Relaxed structures from a DFT study of a Si vacancy near the interface of SiO2 on Si(001) (model 3)

They can include metastable forms and reference structures, such as a clean host or a free molecule. Learned potentials proposed many of the starting structures, and made any amorphous part.

A periodic cell (H6O69Si132, charge -3, net moment 1 μB), relaxed in r2SCAN:
207
Lattice="10.8886 0 0 0 10.8886 0 0.5359 0.1607 30.0152" pbc="T T T"
O 2.824 8.224 0.161
O 8.333 2.742 0.255
Si 4.451 4.141 0.699
Si 1.688 7.123 0.663
Si 3.946 9.339 0.67
Si 1.317 1.34 0.769
Si 7.276 1.602 0.834
Si 7.485 7.431 0.829
Si 9.173 9.157 0.83
Si 9.442 3.809 0.877
Si 2.871 5.443 1.909
Si 2.853 0.07 2.01
Si 8.352 5.559 2.021
Si 0.118 8.225 2.024
Si 5.593 8.249 1.992
Si 5.725 2.82 2.135
Si 8.328 0.025 2.179
Si 0.045 2.642 2.224
Si 4.254 1.421 3.375
Si 1.512 4.112 3.358
Si 4.287 6.79 3.351
Si 9.735 6.819 3.449
Si 1.476 9.597 3.386
Si 7.029 4.222 3.496
Si 6.859 9.607 3.454
Si 9.632 1.361 3.636
Si 2.891 2.775 4.741
Si 2.864 8.174 4.675
Si 8.265 8.192 4.746
Si 5.557 0.089 4.819
Si 0.182 5.433 4.794
Si 8.362 2.889 4.933
Si 5.675 5.562 4.866
Si 0.152 10.87 4.856
Si 1.523 1.39 6.115
Si 4.266 4.134 6.118
Si 1.504 6.855 6.1
Si 4.177 9.546 6.085
Si 9.659 9.484 6.142
Si 6.941 1.458 6.163
Si 7.131 6.83 6.308
Si 9.694 4.302 6.35
Si 5.563 8.193 7.418
Si 0.148 2.73 7.463
Si 5.647 2.846 7.535
Si 2.848 5.46 7.454
Si 10.809 7.931 7.499
Si 2.81 10.863 7.467
Si 8.281 10.89 7.459
Si 8.969 6.108 8.105
Si 1.366 9.417 8.717
Si 4.212 1.392 8.753
Si 9.644 1.365 8.821
Si 1.488 4.077 8.827
Si 7.136 4.288 8.752
Si 4.222 6.815 8.812
Si 6.892 9.532 8.816
Si 10.805 5.435 9.915
Si 8.263 7.926 9.861
Si 2.853 2.695 10.144
Si 5.594 5.41 10.14
Si 2.769 8.143 10.124
Si 10.974 10.805 10.126
Si 5.512 10.919 10.13
Si 8.25 2.741 10.159
Si 9.537 9.343 11.321
Si 1.367 6.678 11.36
Si 1.478 1.301 11.464
Si 6.861 1.37 11.504
Si 4.218 4.062 11.496
Si 9.684 4.066 11.479
Si 6.936 6.808 11.465
Si 4.138 9.55 11.468
Si 10.909 8.032 12.729
Si 8.193 10.748 12.703
Si 11.024 2.666 12.81
Si 2.825 5.425 12.791
Si 8.294 5.42 12.842
Si 5.538 8.185 12.76
Si 5.535 2.743 12.942
Si 2.811 10.885 12.904
Si 9.567 1.233 13.985
Si 4.221 6.844 14.126
Si 1.375 9.381 14.053
Si 1.531 4.02 14.169
Si 6.849 9.489 14.196
Si 4.17 1.377 14.335
Si 6.945 4.132 14.283
Si 9.627 6.754 14.265
Si 10.843 10.694 15.332
Si 8.342 2.616 15.445
Si 11.064 5.356 15.537
Si 2.769 8.131 15.457
Si 5.726 5.73 15.589
Si 8.224 8.154 15.589
Si 5.554 10.87 15.633
Si 3.019 2.95 15.702
O 1.02 0.797 16.103
Si 10.065 3.598 16.703
Si 4.191 4.603 16.814
Si 1.759 6.521 16.836
Si 3.968 9.583 16.835
Si 7.242 1.12 16.875
Si 9.358 9.716 16.851
Si 0.786 1.979 17.179
O 2.301 2.571 17.2
Si 6.878 7.1 17.212
O 2.984 5.575 17.401
O 8.319 10.877 17.418
H 3.075 10.505 17.596
H 9.648 3.949 18.078
O 4.983 3.988 18.117
O 6.742 1.977 18.193
O 1.05 7.172 18.168
O 9.953 8.968 18.207
Si 5.35 8.503 18.338
O 11.185 1.249 18.552
Si 6.286 3.385 18.838
O 7.525 4.44 18.915
O 9.537 6.403 18.937
Si 10.591 7.646 18.9
Si 7.949 6.015 19.093
O 5.954 9.787 19.222
O 4.752 7.495 19.523
Si 10.9 1.219 20.122
O 5.823 3.098 20.357
O 11.023 8.088 20.409
O 9.311 1.151 20.5
O 7.708 6.317 20.707
Si 5.636 10.369 20.696
O 0.676 10.741 20.713
O 4.653 0.762 20.763
O 0.644 2.558 20.751
O 3.244 2.926 21.037
Si 4.555 7.644 21.12
Si 4.718 2.316 21.217
Si 10.917 9.396 21.345
O 1.583 4.928 21.443
O 7.022 10.856 21.357
O 3.033 7.233 21.492
O 4.905 9.179 21.536
Si 8.582 0.213 21.61
Si 1.777 3.308 21.606
O 9.339 9.671 21.623
O 5.513 6.67 21.984
Si 7.015 6.105 22.154
Si 2.329 6.051 22.338
O 6.988 4.544 22.621
O 0.783 9.138 22.746
O 5.226 2.501 22.752
O 8.744 0.911 23.054
O 1.549 2.805 23.124
O 3.474 5.238 23.142
O 1.335 6.681 23.442
O 7.723 6.946 23.355
Si 6.215 3.484 23.582
H 2.001 3.236 23.858
Si 0.666 8.064 23.943
O 10.017 7.766 24.257
O 7.232 2.554 24.423
Si 8.116 1.2 24.506
O 5.353 4.336 24.657
Si 3.943 5.114 24.675
Si 8.584 7.217 24.702
O 7.207 10.809 24.957
O 4.097 6.576 25.332
O 1.376 8.638 25.255
O 2.772 4.216 25.353
O 9.361 1.463 25.501
O 8.752 5.821 25.518
O 7.945 8.361 25.667
O 5.44 8.853 25.771
H 2.845 10.588 25.887
Si 6.896 9.567 25.968
O 0.792 2.703 26.199
Si 2.137 9.432 26.447
Si 4.555 7.662 26.453
Si 10.178 2.247 26.658
Si 2.069 3.579 26.67
O 9.37 3.623 26.975
Si 9.003 5.208 27.005
O 3.229 8.374 27.054
O 3.163 2.632 27.377
O 5.33 4.165 27.437
O 1.062 9.951 27.532
O 6.964 10.196 27.46
O 1.664 4.801 27.627
O 5.413 6.838 27.555
O 10.231 6.04 27.682
O 5.416 1.455 27.759
O 7.632 5.396 27.824
O 10.346 1.188 27.867
Si 4.619 2.831 28.063
Si 6.053 5.456 28.138
Si 6.181 0.242 28.548
Si 0.602 5.546 28.604
Si 11.051 10.792 28.6
O 1.401 6.741 29.327
O 9.957 9.797 29.25
O 5.112 10.194 29.314
H 7.754 7.367 29.398
O 7.231 0.95 29.533
O 4.491 3.129 29.639
O 10.898 4.458 29.616
O 5.811 5.37 29.731
O 1.075 0.416 29.809
H 2.388 2.502 29.852

A periodic cell (H6O69Si132, charge -3, net moment 1 μB), relaxed in r2SCAN:
207
Lattice="10.8886 0 0 0 10.8886 0 0.5359 0.1607 30.0152" pbc="T T T"
O 2.791 8.156 0.161
O 8.305 2.673 0.261
Si 4.391 4.087 0.686
Si 1.645 7.067 0.666
Si 3.909 9.271 0.681
Si 1.285 1.244 0.796
Si 7.239 1.536 0.827
Si 7.446 7.353 0.82
Si 9.133 9.078 0.805
Si 9.429 3.717 0.895
Si 2.802 5.371 1.897
Si 8.336 5.49 2.008
Si 0.08 8.175 2.028
Si 5.549 8.166 1.994
Si 5.66 2.74 2.102
Si 2.8 10.858 2.054
Si 8.28 10.817 2.158
Si 10.897 2.523 2.262
Si 4.172 6.74 3.335
Si 4.209 1.348 3.377
Si 1.463 4.035 3.361
Si 6.987 4.135 3.432
Si 9.707 6.76 3.445
Si 1.428 9.503 3.456
Si 6.812 9.533 3.452
Si 9.615 1.164 3.646
Si 2.829 2.686 4.741
Si 5.551 5.442 4.75
Si 8.259 8.158 4.743
Si 8.293 2.718 4.811
Si 0.197 5.42 4.795
Si 2.753 8.052 4.774
Si 5.5 10.894 4.82
Si 10.968 10.683 4.994
Si 1.471 1.308 6.143
Si 6.892 1.388 6.136
Si 4.2 4.069 6.092
Si 9.661 4.102 6.13
Si 6.931 6.787 6.108
Si 4.115 9.483 6.107
Si 1.321 6.847 6.292
Si 9.591 9.263 6.368
Si 2.848 5.46 7.418
Si 5.564 8.186 7.443
Si 0.138 2.729 7.47
Si 5.582 2.775 7.48
Si 8.489 5.652 7.485
Si 2.745 10.788 7.523
Si 8.27 10.89 7.45
Si 10.252 7.488 8.132
Si 7.036 4.2 8.732
Si 1.259 9.328 8.724
Si 4.173 1.368 8.752
Si 9.654 1.36 8.822
Si 1.51 4.112 8.805
Si 4.204 6.826 8.809
Si 6.906 9.57 8.825
Si 11.024 5.656 9.909
Si 8.476 8.171 9.874
Si 5.541 0.084 10.135
Si 2.886 2.753 10.137
Si 8.319 2.802 10.141
Si 5.648 5.496 10.123
Si 2.816 8.23 10.128
Si 11.054 10.873 10.141
Si 9.755 4.23 11.383
Si 1.514 6.777 11.448
Si 7.081 6.903 11.373
Si 9.613 9.523 11.423
Si 1.525 1.385 11.474
Si 6.906 1.447 11.495
Si 4.282 4.124 11.481
Si 4.194 9.611 11.478
Si 5.65 8.254 12.712
Si 11.073 2.801 12.758
Si 2.938 5.489 12.834
Si 8.364 5.51 12.811
Si 10.978 8.122 12.752
Si 8.245 10.883 12.763
Si 2.862 0.069 12.906
Si 5.586 2.809 12.939
Si 9.638 1.379 13.993
Si 4.333 6.936 14.12
Si 1.439 9.466 14.072
Si 1.589 4.094 14.169
Si 6.906 9.561 14.198
Si 4.22 1.444 14.338
Si 7.012 4.212 14.256
Si 9.687 6.83 14.262
Si 10.896 10.793 15.322
Si 2.846 8.207 15.449
Si 8.4 2.72 15.466
Si 11.126 5.433 15.531
Si 5.794 5.79 15.584
Si 8.281 8.221 15.591
Si 5.602 10.933 15.633
Si 3.058 3.008 15.712
O 1.075 0.877 16.114
Si 10.129 3.689 16.723
Si 4.242 4.667 16.801
Si 1.821 6.597 16.822
Si 4.026 9.648 16.847
Si 9.416 9.791 16.839
Si 7.294 1.189 16.864
Si 0.832 2.049 17.197
O 2.349 2.64 17.22
Si 6.934 7.153 17.211
O 3.046 5.651 17.388
O 8.372 10.948 17.407
H 3.128 10.56 17.615
O 5.034 4.053 18.103
H 9.74 4.06 18.101
O 6.778 2.028 18.187
O 1.099 7.237 18.152
O 10.012 9.039 18.195
Si 5.398 8.542 18.338
O 11.205 1.293 18.55
Si 6.326 3.437 18.831
O 7.573 4.482 18.909
O 9.577 6.473 18.937
Si 10.639 7.71 18.884
Si 7.995 6.058 19.095
O 6.011 9.818 19.226
O 4.795 7.532 19.519
Si 10.911 1.266 20.121
O 5.845 3.141 20.343
O 11.072 8.141 20.396
O 9.323 1.201 20.509
O 4.666 0.798 20.721
O 0.653 2.614 20.729
O 7.744 6.332 20.713
Si 5.657 10.41 20.687
O 0.687 10.794 20.727
O 3.258 2.964 20.997
Si 4.591 7.679 21.117
Si 4.729 2.35 21.184
Si 10.926 9.439 21.338
O 1.606 4.971 21.418
O 7.028 10.917 21.363
O 3.07 7.263 21.489
O 4.927 9.219 21.528
Si 8.592 0.244 21.604
Si 1.797 3.351 21.579
O 9.338 9.696 21.576
O 5.548 6.708 21.985
Si 7.041 6.117 22.157
Si 2.351 6.083 22.324
O 6.988 4.557 22.628
O 5.222 2.517 22.725
O 0.755 9.172 22.755
O 8.761 0.895 23.069
O 1.57 2.834 23.092
O 3.479 5.249 23.135
O 1.35 6.715 23.418
O 7.764 6.941 23.359
Si 6.21 3.485 23.574
H 2.014 3.257 23.835
Si 0.675 8.085 23.942
O 10.042 7.76 24.305
O 7.219 2.537 24.406
Si 8.093 1.176 24.507
O 5.338 4.32 24.655
Si 3.925 5.095 24.673
Si 8.6 7.206 24.723
O 7.173 10.787 24.949
O 1.417 8.664 25.233
O 2.747 4.191 25.336
O 4.064 6.548 25.345
O 9.321 1.419 25.526
O 8.753 5.808 25.539
O 7.94 8.349 25.672
O 5.425 8.808 25.755
Si 6.87 9.54 25.959
H 2.86 10.601 25.954
O 0.756 2.667 26.171
Si 4.536 7.632 26.459
Si 2.143 9.427 26.464
Si 2.033 3.542 26.645
Si 10.154 2.207 26.664
O 9.345 3.582 26.981
Si 8.971 5.165 27.02
O 3.223 8.357 27.07
O 3.12 2.585 27.348
O 5.279 4.123 27.427
O 1.035 9.908 27.533
O 6.913 10.156 27.455
O 1.617 4.753 27.613
O 5.389 6.801 27.559
O 10.181 5.981 27.741
O 5.369 1.41 27.762
O 7.585 5.334 27.815
O 10.34 1.154 27.878
Si 4.569 2.787 28.048
Si 6.009 5.408 28.135
Si 6.133 0.195 28.55
Si 0.57 5.473 28.626
Si 11.019 10.739 28.604
O 9.914 9.738 29.23
O 1.362 6.681 29.333
O 5.066 10.157 29.332
H 7.697 7.288 29.393
O 7.202 0.893 29.52
O 4.42 3.091 29.619
O 10.91 4.364 29.647
O 5.763 5.314 29.727
O 1.033 0.332 29.831
H 2.374 2.396 29.88

A periodic cell (H6O69Si132, charge -2), relaxed in r2SCAN:
207
Lattice="10.8886 0 0 0 10.8886 0 0.5359 0.1607 30.0152" pbc="T T T"
O 2.862 8.141 0.18
O 8.363 2.645 0.281
Si 4.443 4.076 0.671
Si 1.712 7.05 0.666
Si 3.978 9.264 0.677
Si 1.329 1.252 0.758
Si 7.289 1.511 0.829
Si 7.508 7.328 0.809
Si 9.191 9.054 0.789
Si 9.476 3.711 0.889
Si 2.881 5.369 1.914
Si 8.377 5.468 2.015
Si 0.14 8.158 2.016
Si 5.636 8.159 1.993
Si 2.865 10.876 2.008
Si 5.714 2.733 2.091
Si 0.077 2.542 2.243
Si 8.342 10.785 2.152
Si 4.308 6.714 3.337
Si 4.267 1.341 3.362
Si 1.525 4.04 3.362
Si 7.031 4.11 3.445
Si 9.762 6.743 3.432
Si 1.505 9.517 3.398
Si 6.899 9.5 3.483
Si 9.675 1.172 3.602
Si 2.896 2.693 4.723
Si 2.914 8.11 4.675
Si 8.332 2.675 4.8
Si 0.209 5.387 4.791
Si 5.669 5.433 4.822
Si 8.341 8.102 4.788
Si 5.575 10.884 4.804
Si 0.179 10.726 4.923
Si 1.544 1.32 6.116
Si 4.261 4.048 6.098
Si 9.696 4.027 6.135
Si 1.572 6.796 6.101
Si 4.236 9.469 6.112
Si 6.961 1.326 6.16
Si 7.086 6.739 6.248
Si 9.711 9.325 6.285
Si 2.893 5.413 7.445
Si 0.182 2.689 7.464
Si 5.597 2.712 7.476
Si 5.632 8.139 7.489
Si 2.872 10.847 7.466
Si 8.332 10.821 7.506
Si 8.556 5.421 7.667
Si 0.17 7.873 7.678
Si 4.167 1.406 8.793
Si 9.658 1.366 8.839
Si 6.967 4.09 8.8
Si 1.301 4.288 8.767
Si 4.213 6.812 8.834
Si 1.476 9.495 8.794
Si 7.001 9.456 8.889
Si 10.406 6.047 9.439
Si 2.752 2.845 10.104
Si 8.474 7.962 10.122
Si 8.277 2.75 10.201
Si 5.606 5.463 10.166
Si 2.821 8.19 10.191
Si 5.548 10.931 10.15
Si 11.003 10.861 10.17
Si 9.648 4.342 11.288
Si 1.261 6.775 11.27
Si 1.46 1.424 11.467
Si 6.838 1.43 11.533
Si 4.173 4.139 11.49
Si 6.939 6.872 11.524
Si 9.561 9.514 11.485
Si 4.155 9.63 11.506
Si 10.974 2.877 12.686
Si 2.757 5.536 12.733
Si 10.937 8.124 12.776
Si 5.535 8.27 12.795
Si 8.177 10.893 12.799
Si 2.796 0.099 12.903
Si 5.494 2.82 12.946
Si 8.278 5.473 12.864
Si 9.568 1.439 13.974
Si 1.504 4.115 14.127
Si 4.174 6.936 14.115
Si 1.379 9.489 14.078
Si 6.846 9.565 14.24
Si 4.15 1.449 14.348
Si 6.915 4.204 14.293
Si 9.622 6.826 14.267
Si 10.825 10.835 15.298
Si 8.319 2.727 15.487
Si 11.059 5.429 15.53
Si 2.758 8.231 15.482
Si 5.687 5.807 15.569
Si 8.226 8.215 15.606
Si 2.981 3.032 15.682
Si 5.53 10.942 15.658
O 1.012 0.892 16.109
Si 10.054 3.696 16.731
Si 4.168 4.671 16.8
Si 1.748 6.595 16.832
Si 9.358 9.804 16.832
Si 7.227 1.19 16.885
Si 3.958 9.659 16.878
Si 0.764 2.062 17.195
O 2.271 2.679 17.189
Si 6.854 7.158 17.199
O 2.976 5.654 17.392
O 8.307 10.945 17.408
H 3.059 10.58 17.632
O 4.967 4.035 18.084
H 9.682 4.077 18.109
O 6.721 2.027 18.208
O 1.032 7.222 18.163
O 9.989 9.063 18.175
Si 5.349 8.555 18.355
O 11.169 1.306 18.552
Si 6.259 3.443 18.833
O 7.504 4.492 18.889
O 9.497 6.504 18.908
Si 10.577 7.724 18.883
Si 7.925 6.065 19.083
O 5.98 9.824 19.234
O 4.775 7.531 19.534
Si 10.879 1.268 20.125
O 5.781 3.171 20.347
O 11.013 8.146 20.392
O 9.29 1.192 20.502
O 4.649 0.804 20.73
O 0.612 2.615 20.741
O 7.696 6.334 20.701
Si 5.635 10.413 20.701
O 0.66 10.794 20.72
O 3.215 2.945 21.038
Si 4.571 7.681 21.134
Si 4.696 2.353 21.205
Si 10.905 9.442 21.344
O 1.58 4.969 21.427
O 7.008 10.909 21.38
O 3.049 7.26 21.493
O 4.901 9.223 21.538
Si 8.572 0.248 21.615
Si 1.752 3.348 21.6
O 9.323 9.704 21.612
O 5.53 6.718 22.01
Si 7.021 6.115 22.158
Si 2.337 6.076 22.329
O 6.978 4.552 22.621
O 5.216 2.513 22.738
O 0.767 9.166 22.743
O 8.753 0.924 23.067
O 1.506 2.848 23.116
O 3.473 5.241 23.13
O 1.354 6.71 23.438
O 7.767 6.927 23.356
Si 6.208 3.484 23.577
H 1.974 3.261 23.849
Si 0.681 8.09 23.939
O 10.044 7.773 24.289
O 7.214 2.543 24.424
Si 8.097 1.188 24.511
O 5.343 4.329 24.657
Si 3.929 5.098 24.663
Si 8.614 7.202 24.709
O 7.19 10.787 24.947
O 1.414 8.672 25.238
O 2.758 4.19 25.334
O 4.07 6.551 25.34
O 9.327 1.429 25.532
O 8.79 5.809 25.535
O 7.95 8.337 25.666
O 5.441 8.812 25.763
Si 6.893 9.535 25.949
H 2.892 10.595 25.933
O 0.785 2.65 26.185
Si 4.552 7.629 26.452
Si 2.169 9.43 26.452
Si 2.064 3.529 26.642
Si 10.174 2.207 26.665
O 9.383 3.59 26.994
Si 9.011 5.174 27.016
O 3.24 8.355 27.068
O 3.165 2.578 27.339
O 5.334 4.109 27.429
O 6.962 10.149 27.449
O 1.086 9.929 27.543
O 1.659 4.735 27.623
O 5.407 6.792 27.553
O 10.226 5.988 27.74
O 5.41 1.4 27.776
O 7.627 5.351 27.82
O 10.354 1.151 27.884
Si 4.609 2.78 28.041
Si 6.047 5.408 28.123
Si 6.187 0.184 28.541
Si 0.614 5.471 28.618
Si 11.045 10.741 28.598
O 9.954 9.716 29.22
O 1.426 6.659 29.344
O 5.134 10.131 29.331
H 7.75 7.261 29.388
O 7.252 0.877 29.524
O 4.449 3.087 29.617
O 10.94 4.372 29.646
O 5.802 5.313 29.722
H 2.388 2.386 29.809
O 1.024 0.33 29.86

A periodic cell (H6O69Si132, charge -2), relaxed in r2SCAN:
207
Lattice="10.8886 0 0 0 10.8886 0 0.5359 0.1607 30.0152" pbc="T T T"
O 2.833 8.238 0.168
O 8.339 2.757 0.26
Si 4.465 4.156 0.693
Si 1.699 7.135 0.662
Si 3.955 9.355 0.666
Si 1.323 1.356 0.762
Si 7.284 1.615 0.832
Si 7.496 7.457 0.831
Si 9.185 9.185 0.84
Si 9.448 3.825 0.872
Si 2.892 5.46 1.916
Si 2.863 0.089 2.003
Si 8.36 5.578 2.016
Si 0.129 8.24 2.021
Si 5.603 8.269 1.99
Si 5.736 2.836 2.135
Si 8.339 0.056 2.196
Si 0.053 2.661 2.221
Si 4.263 1.436 3.369
Si 1.528 4.121 3.352
Si 4.311 6.809 3.358
Si 9.745 6.834 3.44
Si 1.487 9.615 3.376
Si 7.04 4.241 3.494
Si 6.863 9.63 3.451
Si 9.647 1.401 3.652
Si 2.903 2.786 4.738
Si 2.88 8.196 4.664
Si 8.277 8.215 4.73
Si 5.564 0.107 4.817
Si 0.203 5.454 4.778
Si 0.167 10.889 4.847
Si 5.697 5.569 4.879
Si 8.362 2.929 4.957
Si 1.533 1.401 6.109
Si 4.274 4.145 6.119
Si 1.529 6.867 6.081
Si 9.664 9.509 6.121
Si 4.183 9.561 6.077
Si 6.948 1.471 6.165
Si 7.153 6.874 6.313
Si 9.745 4.338 6.368
Si 10.819 7.945 7.449
Si 5.553 8.203 7.419
Si 0.157 2.723 7.471
Si 5.652 2.853 7.534
Si 2.85 5.464 7.453
Si 2.809 10.865 7.462
Si 8.284 10.895 7.456
Si 8.985 6.121 8.109
Si 1.364 9.412 8.72
Si 4.213 1.389 8.759
Si 9.64 1.361 8.824
Si 1.501 4.065 8.826
Si 7.13 4.281 8.794
Si 4.221 6.811 8.812
Si 6.884 9.538 8.806
Si 10.787 5.382 9.916
Si 8.214 7.893 9.852
Si 2.763 8.133 10.123
Si 10.966 10.794 10.124
Si 5.503 10.907 10.136
Si 2.849 2.679 10.153
Si 8.241 2.717 10.176
Si 5.572 5.399 10.155
Si 1.345 6.674 11.349
Si 9.539 9.308 11.301
Si 1.471 1.285 11.467
Si 6.847 1.351 11.514
Si 4.206 4.041 11.505
Si 9.667 4.04 11.497
Si 6.914 6.785 11.482
Si 4.128 9.539 11.47
Si 10.898 8.015 12.733
Si 8.178 10.711 12.687
Si 11.018 2.644 12.816
Si 2.802 5.404 12.783
Si 5.524 8.175 12.765
Si 8.284 5.405 12.854
Si 2.802 10.871 12.907
Si 5.525 2.725 12.951
Si 9.557 1.202 13.971
Si 4.202 6.83 14.122
Si 1.368 9.365 14.055
Si 1.518 4.003 14.174
Si 6.84 9.472 14.2
Si 4.159 1.359 14.339
Si 6.933 4.113 14.287
Si 9.617 6.74 14.271
Si 10.834 10.678 15.333
Si 8.333 2.587 15.433
Si 11.052 5.339 15.539
Si 2.758 8.114 15.461
Si 5.706 5.711 15.59
Si 8.215 8.141 15.592
Si 5.543 10.853 15.635
Si 3.009 2.932 15.705
O 1.008 0.794 16.087
Si 10.051 3.576 16.695
Si 4.176 4.584 16.823
Si 1.745 6.505 16.842
Si 3.953 9.572 16.836
Si 7.23 1.105 16.876
Si 9.35 9.704 16.855
Si 0.774 1.962 17.18
O 2.289 2.556 17.197
Si 6.857 7.094 17.208
O 2.969 5.558 17.399
O 8.308 10.863 17.412
H 3.051 10.505 17.572
H 9.611 3.929 18.06
O 4.972 3.972 18.118
O 6.733 1.97 18.183
O 1.038 7.161 18.166
O 9.947 8.957 18.204
Si 5.334 8.501 18.346
O 11.172 1.228 18.544
Si 6.278 3.373 18.841
O 7.515 4.431 18.899
O 9.522 6.396 18.921
Si 10.58 7.636 18.904
Si 7.937 6.003 19.088
O 5.942 9.787 19.217
O 4.744 7.487 19.523
Si 10.901 1.207 20.122
O 5.825 3.088 20.358
O 11.01 8.077 20.41
O 9.313 1.143 20.5
O 0.654 2.548 20.733
O 7.693 6.314 20.694
Si 5.634 10.365 20.7
O 0.679 10.727 20.704
O 4.654 0.759 20.768
O 3.248 2.927 21.039
Si 4.548 7.638 21.124
Si 4.718 2.312 21.226
Si 10.919 9.388 21.349
O 1.58 4.921 21.444
O 7.026 10.844 21.351
O 3.025 7.227 21.49
O 4.901 9.173 21.533
Si 8.583 0.209 21.615
Si 1.777 3.302 21.603
O 9.343 9.668 21.633
O 5.509 6.666 21.983
Si 7.011 6.103 22.151
Si 2.324 6.044 22.341
O 6.99 4.542 22.614
O 0.795 9.129 22.743
O 5.231 2.501 22.757
O 8.741 0.916 23.053
O 1.543 2.792 23.118
O 3.475 5.236 23.141
O 7.724 6.945 23.348
O 1.335 6.674 23.448
Si 6.22 3.487 23.584
H 1.992 3.224 23.852
Si 0.667 8.06 23.944
O 10.016 7.771 24.25
O 7.238 2.563 24.428
Si 8.121 1.208 24.508
O 5.361 4.345 24.657
Si 3.95 5.12 24.673
Si 8.584 7.222 24.696
O 7.212 10.818 24.962
O 4.103 6.582 25.33
O 1.371 8.635 25.26
O 2.783 4.22 25.357
O 9.368 1.472 25.502
O 8.756 5.829 25.518
O 7.943 8.364 25.662
O 5.441 8.866 25.776
H 2.838 10.593 25.887
Si 6.9 9.573 25.966
O 0.801 2.711 26.202
Si 2.136 9.433 26.446
Si 4.557 7.67 26.451
Si 10.185 2.258 26.654
Si 2.08 3.585 26.671
O 9.379 3.634 26.979
Si 9.011 5.219 27.004
O 3.23 8.378 27.056
O 3.173 2.639 27.387
O 5.342 4.174 27.443
O 1.063 9.95 27.54
O 6.975 10.2 27.462
O 1.677 4.806 27.632
O 5.418 6.849 27.556
O 10.241 6.051 27.684
O 5.432 1.468 27.769
O 7.644 5.412 27.833
O 10.353 1.201 27.87
Si 4.63 2.842 28.065
Si 6.063 5.471 28.135
Si 6.195 0.25 28.545
Si 0.613 5.555 28.599
Si 11.058 10.806 28.597
O 1.414 6.744 29.337
O 9.961 9.823 29.266
O 5.124 10.205 29.317
H 7.769 7.392 29.401
O 7.242 0.948 29.546
O 4.502 3.141 29.645
O 10.909 4.472 29.622
O 5.821 5.387 29.733
O 1.086 0.43 29.809
H 2.394 2.528 29.857
